Relaxed crystal structures

Ba2Sr2As2O (I4/mmm), relaxed in r2SCAN+rVV10:
{"group": "I4/mmm", "cell": {"a": 4.904, "c": 17.041}, "sites": [["Ba", "4e", 0, 0, 0.1717], ["Sr", "4c", 0, 0.5, 0], ["As", "4e", 0, 0, 0.3691], ["O", "2a", 0, 0, 0]]}

Ba2Sc2Ge2O (I4/mmm), relaxed in r2SCAN+rVV10:
{"group": "I4/mmm", "cell": {"a": 4.438, "c": 17.373}, "sites": [["Ba", "4e", 0, 0, 0.1698], ["Sc", "4c", 0, 0.5, 0], ["Ge", "4e", 0, 0, 0.3914], ["O", "2a", 0, 0, 0]]}

K2Na2OBr2 (I4/mmm), relaxed in r2SCAN+rVV10:
{"group": "I4/mmm", "cell": {"a": 4.597, "c": 16.402}, "sites": [["K", "4e", 0, 0, 0.1565], ["Na", "4c", 0, 0.5, 0], ["O", "2a", 0, 0, 0], ["Br", "4e", 0, 0, 0.3607]]}

Y2Sc2Tl2O (I4/mmm), relaxed in r2SCAN+rVV10:
{"group": "I4/mmm", "cell": {"a": 4.403, "c": 15.877}, "sites": [["Y", "4e", 0, 0, 0.1662], ["Sc", "4c", 0, 0.5, 0], ["Tl", "4e", 0, 0, 0.3657], ["O", "2a", 0, 0, 0]]}

Ba2Ca2As2O (I4/mmm), relaxed in r2SCAN+rVV10:
{"group": "I4/mmm", "cell": {"a": 4.692, "c": 16.899}, "sites": [["Ba", "4e", 0, 0, 0.1691], ["Ca", "4c", 0, 0.5, 0], ["As", "4e", 0, 0, 0.375], ["O", "2a", 0, 0, 0]]}

Sr2Ca2As2O (I4/mmm), relaxed in r2SCAN+rVV10:
{"group": "I4/mmm", "cell": {"a": 4.6, "c": 16.057}, "sites": [["Sr", "4e", 0, 0, 0.1702], ["Ca", "4c", 0, 0.5, 0], ["As", "4e", 0, 0, 0.3682], ["O", "2a", 0, 0, 0]]}

Sr4As2O (I4/mmm), relaxed in r2SCAN+rVV10:
{"group": "I4/mmm", "cell": {"a": 4.827, "c": 16.284}, "sites": [["Sr", "4e", 0, 0, 0.1731], ["Sr", "4c", 0, 0.5, 0], ["As", "4e", 0, 0, 0.364], ["O", "2a", 0, 0, 0]]}
